Relaxed crystal structures

Y3Mg2CrS8 (R-3m), relaxed in r2SCAN:
{"group": "R-3m", "cell": {"a": 7.756, "c": 18.717}, "sites": [["Y", "9d", 0.5, 0, 0.5], ["Mg", "6c", 0, 0, 0.3741], ["Cr", "3a", 0, 0, 0], ["S", "6c", 0, 0, 0.2455], ["S", "18h", 0.1533, 0.8467, 0.0771]]}

YCrO4F (P21/c), relaxed in r2SCAN:
{"group": "P2_1/c", "cell": {"a": 5.032, "b": 11.94, "c": 6.539, "beta": 110.89}, "sites": [["Y", "4e", 0.1379, 0.0521, 0.2998], ["Cr", "4e", 0.4264, 0.1443, 0.8743], ["O", "4e", 0.482, 0.0736, 0.6724], ["O", "4e", 0.1931, 0.0711, 0.9532], ["O", "4e", 0.722, 0.1546, 0.075], ["O", "4e", 0.3047, 0.2686, 0.7965], ["F", "4e", 0.8968, 0.0968, 0.5041]]}

Y2GaCrO6 (P21/c), relaxed in r2SCAN:
{"group": "P2_1/n", "cell": {"a": 5.253, "b": 5.531, "c": 7.543, "beta": 89.9}, "sites": [["Y", "4e", 0.9822, 0.067, 0.2502], ["Cr", "2c", 0.5, 0, 0.5], ["Ga", "2b", 0.5, 0, 0], ["O", "4e", 0.106, 0.4648, 0.2508], ["O", "4e", 0.6941, 0.3016, 0.0547], ["O", "4e", 0.6946, 0.3024, 0.4457]]}
